Relaxed structures from a DFT study of an interstitial O2 molecule in amorphous Ga-Zn oxide (Ga:Zn = 1:5)

They can include metastable forms and reference structures, such as a clean host or a free molecule. Learned potentials proposed many of the starting structures, and made any amorphous part.

A periodic cell (Ga12O80Zn60, net moment 2 μB), relaxed in r2SCAN:
152
Lattice="12.428 0 0 0 12.428 0 0 0 12.428" pbc="T T T"
Zn 2.869 1.614 0.075
O 5.781 7.658 0.196
Zn 4.732 9.339 0.151
O 3.14 3.56 0.374
O 0.122 8.095 0.417
O 9.742 3.461 0.618
Zn 5.826 5.636 0.586
O 0.563 11.554 0.588
O 6.191 3.586 0.697
Zn 2.612 11.427 0.681
Zn 6.505 12.162 0.75
Zn 7.503 7.811 1.045
O 8.635 11.732 1.082
Zn 7.987 2.752 1.185
O 12.391 4.897 1.324
Zn 9.413 5.375 1.259
Zn 0.161 9.809 1.341
Zn 1.847 4.618 1.36
Ga 9.19 10.042 1.391
O 7.664 5.965 1.633
O 2.251 6.868 1.652
O 3.76 10.088 1.663
O 2.477 0.713 1.762
Zn 4.617 3.523 1.945
Zn 0.245 6.805 1.927
Zn 0.567 0.484 2.049
Zn 11.151 3.537 1.99
O 10.824 10.02 2.156
O 5.084 5.36 2.482
Zn 2.705 8.67 2.493
O 8.008 9.131 2.45
O 6.258 12.293 2.652
O 12.148 2.133 2.77
Zn 8.271 0.119 2.878
O 8.043 2.097 2.986
Zn 3.408 6.056 3.09
O 1.056 9.49 3.126
Zn 4.86 10.974 3.074
O 2.381 4.369 3.24
O 9.984 4.627 3.212
Zn 6.825 5.513 3.426
Zn 3.247 1.024 3.536
O 11.709 7.028 3.494
O 4.63 2.492 3.609
Ga 11.071 10.86 3.756
O 0.066 12.066 3.798
Zn 6.3 1.573 3.88
Zn 0.874 3.275 3.945
O 3.504 7.734 4.007
Zn 11.157 1.127 4.131
O 9.685 12.054 4.102
Ga 7.606 8.985 4.177
Zn 8.859 3.318 4.33
Zn 1.765 10.996 4.278
O 3.545 11.729 4.28
Ga 10.974 5.657 4.428
O 6.924 7.245 4.41
O 5.962 9.868 4.383
Zn 0.073 8.407 4.585
O 2.082 2.007 4.836
Zn 3.434 3.559 4.781
Zn 5.203 8.051 4.822
O 7.395 4.409 4.942
O 12.221 4.402 5.151
O 11.249 9.797 5.205
O 7.072 0.594 5.376
O 10.076 2.072 5.372
Zn 6.277 11.356 5.552
Zn 2.64 8.126 5.74
O 10.141 6.464 5.838
Zn 8.292 6.864 5.847
O 8.506 8.986 5.764
O 1.833 9.879 5.872
Zn 8.924 0.519 5.957
O 0.936 7.282 5.997
O 2.873 4.499 6.335
Zn 1.121 5.333 6.367
Zn 11.346 3.139 6.484
Ga 9.944 9.862 6.488
Zn 1.913 1.506 6.641
O 4.371 7.886 6.579
Zn 7 4.299 6.822
O 7.17 6.357 7.314
O 5.933 10.793 7.326
O 9.185 11.401 7.255
O 9.992 4.098 7.434
O 1.097 12.329 7.39
Zn 5.126 6.39 7.469
Ga 1.84 10.682 7.466
O 0.465 2.631 7.648
Zn 10.52 5.891 7.685
Zn 0.172 7.781 7.705
O 7.554 2.653 7.764
O 3.522 1.498 7.944
Zn 3.626 3.626 7.899
O 11.01 9.136 7.893
Zn 4.927 9.235 7.888
O 5.311 4.558 7.965
Zn 4.538 12.185 8.028
O 0.064 5.795 8.088
Zn 12.164 0.937 8.343
O 10.262 1.421 8.386
O 3.471 10.563 8.376
Ga 9.21 2.918 8.531
Zn 7.381 11.002 8.613
O 3.03 6.22 8.754
O 1.125 9.463 8.795
Zn 6.382 1.77 8.89
O 2.414 7.258 8.861
Ga 7.387 7.203 8.983
O 5.483 7.737 9.039
Zn 0.504 4.088 9.079
O 9.397 6.704 9.052
Zn 9.84 12.137 9.058
O 7.86 9.039 9.312
O 5.925 0.01 9.385
Zn 9.739 8.547 9.382
Ga 11.935 10.082 9.359
Zn 2.503 1.651 9.566
O 2.498 3.696 9.57
O 11.782 11.86 9.634
Zn 5.914 4.68 9.887
Zn 2.735 9.817 10.111
O 5.512 2.844 10.204
O 9.018 3.489 10.286
O 8.529 11.503 10.254
O 7.202 5.991 10.404
O 11.833 3.772 10.648
Zn 9.082 5.463 10.583
O 11.028 9.204 10.621
Zn 4.948 7.311 10.835
Zn 4.921 11.922 10.953
O 1.573 1.291 11.097
Zn 7.736 9.884 11.137
Ga 2.983 4.553 11.159
O 4.59 5.43 11.239
O 3.348 8.425 11.306
O 3.188 11.222 11.294
Zn 0.001 0.201 11.432
Ga 10.409 2.865 11.355
O 1.565 5.685 11.479
O 10.7 1.098 11.668
Zn 9 0.221 11.789
Zn 12.113 5.26 11.817
Ga 5.913 2.269 11.857
O 10.285 6.105 12.046
O 6.127 10.626 11.972
Zn 10.748 7.994 12.06
Zn 1.953 7.451 12.178
O 4.743 0.939 12.332
O 7.469 1.341 12.278
O 8.904 8.856 12.408

A periodic cell (Ga12O80Zn60, net moment 2 μB), relaxed in HSE06:
152
Lattice="12.428 0 0 0 12.428 0 0 0 12.428" pbc="T T T"
Zn 2.868 1.621 0.075
Zn 4.731 9.348 0.149
O 5.788 7.667 0.193
O 3.135 3.566 0.372
O 0.12 8.102 0.421
O 9.746 3.461 0.614
Zn 5.833 5.644 0.592
O 0.563 11.549 0.588
O 6.195 3.587 0.707
Zn 2.614 11.427 0.687
Zn 6.513 12.168 0.754
Zn 7.506 7.815 1.044
O 8.644 11.73 1.086
Zn 7.991 2.748 1.185
O 12.394 4.895 1.323
Zn 9.418 5.375 1.26
Zn 1.854 4.635 1.362
Zn 0.149 9.813 1.351
Ga 9.189 10.043 1.4
O 7.673 5.972 1.635
O 2.247 6.866 1.654
O 3.76 10.08 1.666
O 2.475 0.716 1.757
Zn 0.239 6.804 1.921
Zn 0.572 0.481 2.049
Zn 4.624 3.528 1.954
Zn 11.154 3.536 1.984
O 10.817 10.022 2.166
O 5.087 5.363 2.48
Zn 2.704 8.667 2.5
O 8.012 9.132 2.453
O 6.26 12.286 2.654
O 12.147 2.133 2.767
Zn 8.271 0.119 2.88
O 8.043 2.093 2.984
Zn 3.413 6.061 3.084
O 1.056 9.482 3.128
Zn 4.857 10.973 3.078
O 2.386 4.372 3.24
O 9.989 4.622 3.209
Zn 6.826 5.521 3.428
Zn 3.244 1.025 3.535
O 11.696 7.019 3.486
O 4.633 2.485 3.61
Ga 11.075 10.861 3.758
O 0.065 12.061 3.792
Zn 6.302 1.563 3.878
Zn 0.879 3.274 3.939
O 3.512 7.734 4.006
Zn 11.15 1.123 4.114
O 9.692 12.052 4.097
Ga 7.604 8.978 4.172
Zn 8.857 3.316 4.326
Zn 1.759 10.99 4.291
O 3.538 11.728 4.27
Ga 10.972 5.651 4.423
O 6.921 7.25 4.417
O 5.974 9.872 4.385
Zn 0.058 8.398 4.569
O 2.076 2.003 4.836
Zn 3.425 3.547 4.777
Zn 5.201 8.07 4.825
O 7.389 4.403 4.94
O 12.22 4.4 5.142
O 11.251 9.799 5.203
O 7.08 0.584 5.371
O 10.085 2.07 5.364
Zn 6.289 11.348 5.569
Zn 2.641 8.133 5.73
O 8.521 8.988 5.745
O 10.137 6.446 5.833
Zn 8.294 6.878 5.851
O 1.843 9.883 5.886
Zn 8.93 0.521 5.952
O 0.938 7.287 5.984
O 2.866 4.492 6.332
Zn 1.117 5.336 6.354
Zn 11.347 3.14 6.478
Ga 9.947 9.866 6.479
Zn 1.91 1.509 6.647
O 4.37 7.886 6.578
Zn 7.004 4.293 6.823
O 9.188 11.392 7.248
O 7.187 6.358 7.324
O 5.929 10.789 7.335
O 9.999 4.082 7.442
O 1.096 12.324 7.386
Zn 5.158 6.403 7.461
Ga 1.837 10.682 7.476
O 0.46 2.622 7.654
Zn 10.508 5.874 7.682
Zn 0.143 7.782 7.67
O 7.555 2.654 7.777
O 3.521 1.502 7.941
Zn 3.627 3.637 7.895
O 11.008 9.137 7.883
Zn 4.918 9.231 7.888
O 5.312 4.566 7.96
Zn 4.53 12.18 8.037
O 0.058 5.801 8.076
Zn 12.15 0.921 8.325
O 10.252 1.406 8.376
O 3.466 10.562 8.381
Ga 9.213 2.905 8.53
Zn 7.374 10.998 8.62
O 2.973 6.232 8.777
O 1.123 9.472 8.8
Zn 6.374 1.782 8.905
O 2.406 7.271 8.876
O 9.396 6.699 9.05
Ga 7.387 7.199 8.994
O 5.483 7.731 9.042
Zn 0.495 4.088 9.075
Zn 9.843 12.122 9.052
O 7.856 9.033 9.322
O 5.916 0.016 9.38
Zn 9.733 8.54 9.361
Ga 11.933 10.068 9.358
Zn 2.499 1.679 9.563
O 2.501 3.709 9.574
O 11.776 11.842 9.629
Zn 5.9 4.689 9.884
Zn 2.735 9.836 10.124
O 5.525 2.853 10.221
O 9.035 3.484 10.278
O 8.527 11.508 10.252
O 7.205 5.987 10.404
Zn 9.084 5.458 10.578
O 11.026 9.179 10.601
O 11.835 3.77 10.652
Zn 4.942 7.314 10.842
Zn 4.936 11.931 10.968
O 1.581 1.28 11.092
Zn 7.746 9.89 11.144
Ga 2.982 4.555 11.165
O 4.584 5.434 11.238
O 3.343 8.43 11.31
O 3.204 11.227 11.306
Zn 0.004 0.2 11.428
Ga 10.414 2.865 11.354
O 1.567 5.687 11.481
O 10.699 1.1 11.657
Zn 9.001 0.222 11.793
Zn 12.114 5.253 11.821
Ga 5.917 2.276 11.87
O 10.285 6.105 12.046
O 6.135 10.632 11.978
Zn 10.748 7.994 12.058
Zn 1.949 7.45 12.181
O 4.748 0.952 12.335
O 7.47 1.343 12.281
O 8.912 8.867 12.416

A periodic cell (Ga12O80Zn60, charge -1, net moment 1 μB), relaxed in r2SCAN:
152
Lattice="12.428 0 0 0 12.428 0 0 0 12.428" pbc="T T T"
Zn 2.932 1.663 0.09
O 5.857 7.665 0.133
Zn 4.807 9.334 0.166
O 3.185 3.613 0.377
Zn 5.907 5.654 0.542
O 0.154 8.083 0.458
Zn 2.661 11.441 0.644
O 0.621 11.548 0.635
O 9.808 3.486 0.654
O 6.269 3.595 0.652
Zn 6.622 12.143 0.706
Zn 7.588 7.824 0.956
O 8.715 11.738 1.039
Zn 8.056 2.742 1.154
Zn 9.477 5.392 1.235
Zn 1.894 4.678 1.373
O 0.003 4.955 1.35
Zn 0.236 9.799 1.367
Ga 9.268 10.055 1.353
O 7.731 5.992 1.604
O 3.809 10.104 1.647
O 2.512 0.729 1.746
O 2.304 6.873 1.661
Zn 4.669 3.557 1.87
Zn 11.228 3.567 2.025
Zn 0.298 6.862 2.022
Zn 0.608 0.5 2.096
O 10.879 9.934 2.152
O 5.15 5.38 2.443
O 8.045 9.146 2.371
Zn 2.755 8.687 2.513
O 6.326 12.303 2.598
O 12.136 2.122 2.841
Zn 8.335 0.109 2.866
O 8.111 2.094 2.955
Zn 4.922 10.994 3.047
Zn 3.473 6.053 3.088
O 1.098 9.481 3.144
O 10.067 4.697 3.224
O 2.396 4.39 3.261
Zn 6.887 5.543 3.405
Zn 3.291 1.013 3.516
O 4.642 2.503 3.505
O 11.907 7.061 3.673
Ga 11.156 10.805 3.732
Zn 6.323 1.619 3.775
O 0.11 12.054 3.813
Zn 0.913 3.25 3.978
O 3.6 7.737 3.989
O 9.745 11.981 4.02
Ga 7.669 9.02 4.108
Zn 11.075 1.067 4.16
Zn 8.926 3.365 4.259
O 6.033 9.901 4.339
Zn 1.818 10.992 4.25
O 3.595 11.72 4.26
O 7.037 7.268 4.384
Ga 11.063 5.677 4.483
Zn 3.494 3.524 4.739
O 2.132 1.97 4.832
Zn 5.307 8.066 4.807
O 7.402 4.357 4.885
Zn 0.158 8.451 4.866
O 12.279 4.382 5.202
O 11.248 9.859 5.28
O 6.895 0.72 5.366
O 10.052 2.123 5.389
Zn 6.329 11.39 5.539
Zn 2.746 8.051 5.747
O 8.541 9.082 5.712
O 1.84 9.798 5.806
O 10.175 6.439 5.879
Zn 8.361 6.98 5.899
O 1.076 7.228 6.186
Zn 8.588 1.034 6.252
O 2.962 4.398 6.321
Zn 1.235 5.268 6.404
Ga 9.812 10.224 6.391
Zn 11.405 3.106 6.508
O 4.495 7.857 6.534
Zn 1.951 1.46 6.643
Zn 7.081 4.309 6.772
O 8.823 11.666 7.111
O 7.202 6.358 7.294
O 5.896 10.777 7.277
Ga 1.85 10.606 7.407
O 1.117 12.258 7.356
O 10.108 4.077 7.528
O 7.761 2.483 7.645
Zn 5.097 6.339 7.563
O 0.519 2.551 7.672
Zn 10.663 5.894 7.699
Zn 3.709 3.608 7.92
O 5.46 4.442 7.925
Zn 4.949 9.194 7.875
O 3.551 1.444 7.954
Zn 4.553 12.145 7.99
O 10.634 9.992 8.063
O 0.162 5.645 8.165
Zn 0.885 7.446 8.162
O 3.472 10.52 8.341
Zn 12.256 0.86 8.427
O 10.357 1.329 8.46
O 3.206 6.135 8.508
Ga 9.35 2.857 8.591
Zn 7.374 11.04 8.555
O 1.138 9.402 8.729
Zn 6.476 1.75 8.815
O 2.754 7.34 8.838
Zn 9.915 11.938 8.878
O 9.457 6.744 8.977
Ga 7.436 7.214 8.963
Zn 0.607 3.974 9.132
O 5.565 7.749 9.053
Zn 9.785 8.611 9.221
O 5.969 -0.001 9.342
O 7.89 9.063 9.271
Ga 12.006 10.097 9.375
Zn 2.584 1.589 9.597
O 2.602 3.633 9.597
O 11.927 11.847 9.787
Zn 6.001 4.687 9.86
O 5.688 2.833 10.148
Zn 2.812 9.794 10.084
O 8.625 11.503 10.223
O 9.097 3.475 10.31
O 7.303 5.979 10.373
O 11.321 8.775 10.369
Zn 9.182 5.484 10.516
O 11.918 3.752 10.705
Zn 4.901 7.323 10.79
Zn 4.965 11.934 10.931
O 1.629 1.331 11.132
Ga 3.04 4.583 11.136
Zn 7.786 9.907 11.074
O 4.666 5.426 11.205
O 3.213 11.259 11.239
Ga 10.486 2.87 11.41
O 3.378 8.466 11.371
Zn 0.077 0.228 11.505
O 1.621 5.706 11.467
Zn 9.1 0.219 11.72
O 10.783 1.124 11.791
Ga 6.006 2.264 11.817
Zn 12.174 5.284 11.828
O 6.177 10.633 11.938
O 10.339 6.098 12.018
Zn 10.818 7.992 12.012
O 7.552 1.332 12.246
Zn 1.97 7.47 12.193
O 4.791 0.976 12.281
O 9.014 8.896 12.334

A periodic cell (Ga12O80Zn60, charge -1, net moment 1 μB), relaxed in HSE06:
152
Lattice="12.428 0 0 0 12.428 0 0 0 12.428" pbc="T T T"
Zn 2.926 1.666 0.087
O 5.859 7.673 0.136
Zn 4.799 9.343 0.158
O 3.184 3.613 0.374
O 0.154 8.089 0.463
O 9.809 3.484 0.646
Zn 5.911 5.66 0.551
O 0.618 11.541 0.632
O 6.271 3.592 0.659
Zn 2.659 11.439 0.651
Zn 6.63 12.145 0.713
Zn 7.586 7.829 0.963
O 8.721 11.735 1.043
Zn 8.057 2.739 1.153
Zn 9.479 5.391 1.233
Zn 1.899 4.691 1.367
O 0.003 4.949 1.355
Zn 0.223 9.802 1.382
Ga 9.267 10.054 1.363
O 7.737 5.998 1.604
O 2.505 0.73 1.739
O 2.3 6.874 1.667
O 3.809 10.096 1.652
Zn 4.671 3.557 1.877
Zn 11.224 3.562 2.019
Zn 0.295 6.859 2.018
Zn 0.606 0.494 2.093
O 10.872 9.942 2.165
O 5.151 5.379 2.442
O 8.052 9.146 2.378
Zn 2.756 8.686 2.524
O 6.327 12.296 2.6
O 12.133 2.121 2.836
Zn 8.334 0.113 2.866
O 8.109 2.094 2.953
Zn 3.477 6.056 3.082
Zn 4.92 10.991 3.054
O 10.066 4.69 3.218
O 1.097 9.471 3.152
O 2.403 4.39 3.254
Zn 6.886 5.551 3.406
Zn 3.284 1.015 3.51
O 4.646 2.494 3.506
O 11.887 7.055 3.662
Ga 11.152 10.812 3.739
Zn 6.323 1.604 3.78
O 0.107 12.05 3.807
Zn 0.917 3.25 3.968
O 3.608 7.735 3.988
O 9.748 11.985 4.016
Zn 11.069 1.069 4.146
Ga 7.668 9.014 4.106
O 3.584 11.721 4.245
Zn 8.918 3.364 4.259
O 6.046 9.905 4.342
Zn 1.809 10.988 4.264
O 7.032 7.273 4.386
Ga 11.056 5.671 4.473
Zn 3.484 3.512 4.732
O 2.125 1.968 4.829
Zn 5.306 8.083 4.811
O 7.401 4.362 4.887
Zn 0.142 8.442 4.851
O 12.277 4.383 5.187
O 11.246 9.863 5.28
O 6.916 0.708 5.362
O 10.057 2.124 5.384
Zn 6.351 11.381 5.558
Zn 2.75 8.063 5.738
O 8.552 9.079 5.698
O 1.854 9.807 5.82
O 10.164 6.419 5.868
Zn 8.357 6.984 5.898
O 1.079 7.236 6.17
Zn 8.602 1.027 6.258
O 2.951 4.389 6.313
Zn 1.229 5.274 6.387
Ga 9.815 10.213 6.394
Zn 11.406 3.114 6.501
O 4.497 7.864 6.532
Zn 1.953 1.467 6.647
Zn 7.078 4.307 6.775
O 8.828 11.649 7.112
O 7.214 6.362 7.304
O 5.894 10.776 7.287
Ga 1.849 10.608 7.417
O 1.121 12.257 7.352
O 10.121 4.068 7.541
Zn 5.118 6.357 7.567
O 0.517 2.548 7.676
O 7.761 2.483 7.653
Zn 10.653 5.887 7.689
O 3.555 1.45 7.947
Zn 3.704 3.629 7.915
O 5.458 4.453 7.927
Zn 4.942 9.193 7.876
Zn 4.546 12.14 8.001
Zn 0.882 7.453 8.139
O 10.634 9.971 8.057
O 0.159 5.653 8.152
Zn 12.243 0.851 8.4
O 10.344 1.317 8.432
O 3.466 10.519 8.35
O 3.198 6.157 8.502
Ga 9.353 2.848 8.586
Zn 7.372 11.04 8.561
O 1.129 9.407 8.73
Zn 6.472 1.758 8.826
O 2.749 7.334 8.83
Zn 9.914 11.931 8.882
O 9.461 6.745 8.975
Ga 7.439 7.213 8.971
Zn 0.597 3.983 9.125
O 5.569 7.75 9.058
Zn 9.78 8.608 9.226
O 5.962 0.004 9.339
O 7.887 9.057 9.287
Ga 11.997 10.093 9.368
Zn 2.584 1.619 9.587
O 2.603 3.65 9.6
O 11.917 11.84 9.774
Zn 5.994 4.693 9.863
Zn 2.812 9.799 10.094
O 5.707 2.84 10.162
O 8.624 11.505 10.224
O 9.114 3.469 10.3
O 7.309 5.977 10.37
O 11.309 8.792 10.376
Zn 9.187 5.481 10.509
O 11.92 3.751 10.707
Zn 4.904 7.323 10.799
Zn 4.978 11.94 10.946
O 1.639 1.312 11.12
Ga 3.043 4.584 11.143
Zn 7.795 9.911 11.084
O 4.664 5.427 11.208
O 3.234 11.243 11.257
Ga 10.49 2.87 11.407
O 3.375 8.46 11.371
Zn 0.079 0.221 11.493
O 1.626 5.699 11.487
Zn 9.101 0.219 11.727
O 10.783 1.126 11.774
Ga 6.008 2.268 11.827
Zn 12.175 5.273 11.837
O 6.183 10.636 11.947
O 10.34 6.098 12.017
Zn 10.82 7.991 12.011
Zn 1.968 7.466 12.199
O 4.79 0.988 12.277
O 7.549 1.33 12.251
O 9.018 8.902 12.347

A periodic cell (Ga12O80Zn60, charge -2), relaxed in r2SCAN:
152
Lattice="12.428 0 0 0 12.428 0 0 0 12.428" pbc="T T T"
Zn 2.891 1.471 0.043
O 8.946 8.875 0.002
O 5.96 7.57 0.107
Zn 4.997 9.293 0.18
O 3.172 3.48 0.369
O 0.039 8.064 0.45
O 0.177 11.744 0.49
O 9.806 3.489 0.644
O 6.28 3.63 0.623
Zn 5.96 5.629 0.551
Zn 6.582 12.145 0.767
Zn 0.105 9.918 1.011
Zn 2.731 11.235 0.984
Zn 7.615 7.808 1.056
O 8.766 11.738 1.06
Zn 8.037 2.784 1.178
Zn 1.869 4.757 1.249
Zn 9.515 5.429 1.192
O 12.372 5.058 1.4
Ga 9.289 10.044 1.415
O 2.301 6.969 1.593
O 2.427 0.658 1.749
O 7.776 5.966 1.665
Zn 4.612 3.535 1.807
O 4.269 10.076 1.751
Zn 0.48 0.469 1.982
Zn 11.231 3.609 2.021
Zn 0.312 6.997 2.057
O 10.911 9.838 2.207
Zn 2.961 8.71 2.321
O 1.621 10.084 2.27
O 5.147 5.35 2.424
O 8.028 9.18 2.446
O 6.393 12.355 2.658
O 12.104 2.127 2.804
Zn 8.365 0.169 2.856
O 8.108 2.158 2.979
Zn 3.467 6.082 2.973
O 2.381 4.428 3.163
O 10.101 4.765 3.224
Zn 5.042 11.049 3.248
Zn 6.849 5.554 3.421
Zn 3.266 1.045 3.468
O 4.631 2.529 3.472
Ga 11.124 10.786 3.747
Zn 6.302 1.632 3.816
O 12.085 7.155 3.81
O 0.075 12.028 3.767
Zn 0.91 3.278 3.863
O 3.634 7.761 3.895
Zn 1.839 11.015 4.021
O 9.73 11.984 4.024
Zn 11.081 1.057 4.14
Ga 7.644 8.996 4.173
Zn 8.946 3.423 4.251
O 3.584 11.787 4.284
Ga 11.144 5.721 4.449
O 6.941 7.268 4.403
O 6.1 9.965 4.546
Zn 3.475 3.586 4.676
O 2.128 2.051 4.776
O 7.489 4.476 4.942
Zn 5.254 8.165 4.866
O 12.296 4.367 5.16
O 10.043 2.137 5.341
O 11.132 9.886 5.329
Zn 12.316 8.362 5.389
O 6.809 0.861 5.468
Zn 2.624 7.965 5.529
O 1.687 9.7 5.462
O 8.554 8.926 5.744
Zn 6.561 11.433 5.793
O 10.254 6.467 5.87
Zn 8.373 6.863 5.858
Zn 8.586 1.068 6.279
O 3.006 4.468 6.296
O 1.127 7.121 6.316
Zn 11.384 3.111 6.449
Zn 1.213 5.18 6.418
Ga 9.638 10.257 6.391
Zn 1.908 1.394 6.521
O 4.306 7.792 6.522
Zn 7.065 4.275 6.8
O 8.374 11.568 6.864
O 1.011 12.192 7.029
Ga 1.576 10.467 7.141
O 7.16 6.352 7.264
Zn 5.079 6.291 7.385
O 5.661 10.702 7.362
O 10.091 4.047 7.514
O 0.455 2.477 7.638
O 7.667 2.53 7.689
Zn 10.669 5.861 7.703
O 3.441 1.416 7.885
Zn 3.683 3.545 7.852
O 5.381 4.47 7.909
Zn 4.7 9.127 7.901
O 0.382 9.274 7.875
Zn 4.308 12.026 7.994
Zn 12.131 0.727 8.137
O 10.32 10.205 8.089
O 10.151 1.192 8.16
O 0.172 5.525 8.168
Zn 0.81 7.383 8.281
O 3.107 10.396 8.317
Ga 9.314 2.809 8.556
Zn 7.194 11.024 8.612
Zn 6.384 1.674 8.781
O 9.461 6.804 8.903
Ga 7.289 7.225 8.923
O 5.34 7.592 8.981
Zn 0.534 3.861 9.144
Zn 9.604 8.694 9.079
Zn 9.921 11.916 9.068
O 7.666 9.039 9.3
O 5.734 12.421 9.331
Ga 11.998 10.004 9.37
Zn 2.484 1.624 9.505
O 2.576 3.7 9.515
O 11.967 11.844 9.583
Zn 5.974 4.655 9.838
O 5.666 2.803 10.136
O 9.07 3.522 10.236
O 1.058 7.87 10.17
O 8.427 11.569 10.18
O 7.272 5.969 10.292
Zn 2.843 9.972 10.299
Zn 9.165 5.538 10.422
O 1.022 9.336 10.457
O 10.755 9.27 10.483
O 11.888 3.795 10.737
Zn 4.885 7.265 10.828
Zn 4.948 11.945 11.038
O 1.579 1.408 11.053
Zn 7.864 9.891 11.112
Ga 3.054 4.455 11.154
O 4.643 5.362 11.17
Zn 0.001 0.287 11.303
O 10.638 1.141 11.41
Ga 10.419 2.924 11.374
O 3.536 8.512 11.443
O 3.191 11.379 11.517
Zn 9.018 0.206 11.737
O 1.678 5.556 11.68
Ga 6.004 2.274 11.818
Zn 12.157 5.338 11.851
O 10.305 6.12 11.938
Zn 10.784 8.026 11.881
O 6.243 10.674 11.933
Zn 1.911 7.515 12.035
O 7.539 1.353 12.3
O 4.829 0.998 12.38

A periodic cell (Ga12O80Zn60, charge -2), relaxed in HSE06:
152
Lattice="12.428 0 0 0 12.428 0 0 0 12.428" pbc="T T T"
Zn 2.887 1.478 0.048
O 8.954 8.885 0.009
O 5.967 7.577 0.103
Zn 4.995 9.298 0.171
O 3.169 3.486 0.367
O 0.037 8.074 0.455
O 0.141 11.751 0.496
O 9.805 3.488 0.636
O 6.278 3.63 0.628
Zn 5.964 5.637 0.56
Zn 6.589 12.152 0.768
Zn 0.101 9.929 1.032
Zn 2.758 11.236 0.999
Zn 7.619 7.813 1.055
O 8.763 11.734 1.058
Zn 8.036 2.784 1.173
Zn 1.868 4.764 1.249
Zn 9.516 5.426 1.192
O 12.37 5.052 1.404
Ga 9.288 10.046 1.421
O 2.295 6.966 1.599
O 2.429 0.655 1.748
O 7.781 5.973 1.664
Zn 4.612 3.541 1.814
O 4.278 10.059 1.757
Zn 0.485 0.462 1.985
Zn 11.224 3.603 2.016
Zn 0.308 6.992 2.053
O 10.902 9.847 2.218
Zn 2.961 8.707 2.326
O 1.63 10.088 2.266
O 5.145 5.354 2.422
O 8.037 9.177 2.45
O 6.394 12.354 2.656
Zn 8.365 0.175 2.848
O 12.106 2.131 2.803
O 8.109 2.159 2.973
Zn 3.466 6.087 2.972
O 2.387 4.427 3.162
O 10.102 4.762 3.221
Zn 5.049 11.043 3.248
Zn 6.848 5.56 3.42
Zn 3.266 1.048 3.47
O 4.635 2.525 3.474
Zn 6.307 1.627 3.819
O 12.072 7.153 3.806
Ga 11.12 10.795 3.751
O 0.073 12.024 3.767
Zn 0.914 3.278 3.864
O 3.63 7.76 3.901
Zn 1.839 11.013 4.023
O 9.734 11.993 4.012
Zn 11.077 1.06 4.127
Ga 7.644 8.991 4.17
Zn 8.942 3.422 4.251
O 3.585 11.786 4.27
Ga 11.14 5.719 4.444
O 6.938 7.271 4.404
O 6.111 9.965 4.545
Zn 3.466 3.577 4.673
O 2.124 2.047 4.778
O 7.473 4.463 4.936
Zn 5.252 8.173 4.858
O 12.294 4.371 5.154
O 10.049 2.138 5.339
O 11.127 9.889 5.324
Zn 12.326 8.369 5.372
O 6.82 0.855 5.467
Zn 2.635 7.977 5.543
O 1.688 9.704 5.469
O 8.564 8.923 5.728
Zn 6.574 11.427 5.802
O 10.237 6.443 5.859
Zn 8.364 6.872 5.861
Zn 8.594 1.06 6.279
O 2.996 4.463 6.293
O 1.133 7.13 6.311
Zn 11.386 3.117 6.448
Zn 1.209 5.191 6.409
Ga 9.641 10.244 6.392
Zn 1.908 1.399 6.531
O 4.317 7.798 6.52
Zn 7.058 4.268 6.798
O 8.386 11.555 6.861
O 1.016 12.19 7.03
Ga 1.572 10.469 7.146
O 7.164 6.351 7.272
Zn 5.099 6.306 7.396
O 5.664 10.704 7.366
O 10.104 4.034 7.529
O 0.452 2.47 7.647
O 7.668 2.529 7.695
Zn 10.655 5.854 7.693
O 3.444 1.422 7.885
Zn 3.675 3.56 7.852
O 5.376 4.474 7.906
Zn 4.7 9.129 7.898
O 0.381 9.279 7.877
Zn 4.306 12.022 8
Zn 12.122 0.716 8.126
O 10.319 10.191 8.085
O 10.143 1.182 8.153
O 0.165 5.535 8.159
Zn 0.81 7.388 8.275
O 3.105 10.395 8.317
Ga 9.314 2.797 8.552
Zn 7.195 11.018 8.614
Zn 6.377 1.684 8.791
O 9.454 6.801 8.899
Ga 7.295 7.219 8.931
O 5.348 7.597 8.984
Zn 0.521 3.876 9.137
Zn 9.598 8.691 9.086
Zn 9.924 11.902 9.062
O 7.666 9.031 9.308
O 5.732 12.422 9.326
Ga 11.996 9.999 9.371
Zn 2.479 1.652 9.502
O 2.572 3.712 9.521
O 11.963 11.835 9.579
Zn 5.959 4.661 9.836
O 5.679 2.808 10.148
O 9.082 3.516 10.227
O 1.067 7.886 10.161
O 8.433 11.566 10.179
O 7.27 5.964 10.29
Zn 2.833 9.971 10.312
Zn 9.162 5.534 10.418
O 1.022 9.316 10.436
O 10.762 9.253 10.475
O 11.889 3.79 10.74
Zn 4.886 7.263 10.83
O 1.587 1.388 11.049
Zn 4.959 11.954 11.044
Zn 7.864 9.894 11.116
Ga 3.048 4.462 11.16
O 4.633 5.364 11.167
Zn 12.425 0.285 11.302
O 10.632 1.146 11.4
Ga 10.419 2.924 11.369
O 3.535 8.505 11.445
O 3.211 11.364 11.528
Zn 9.018 0.209 11.738
O 1.674 5.557 11.684
Ga 6.003 2.281 11.827
Zn 12.152 5.326 11.86
O 10.302 6.119 11.937
Zn 10.786 8.026 11.888
O 6.246 10.678 11.936
Zn 1.905 7.512 12.034
O 7.536 1.355 12.299
O 4.829 1.007 12.374
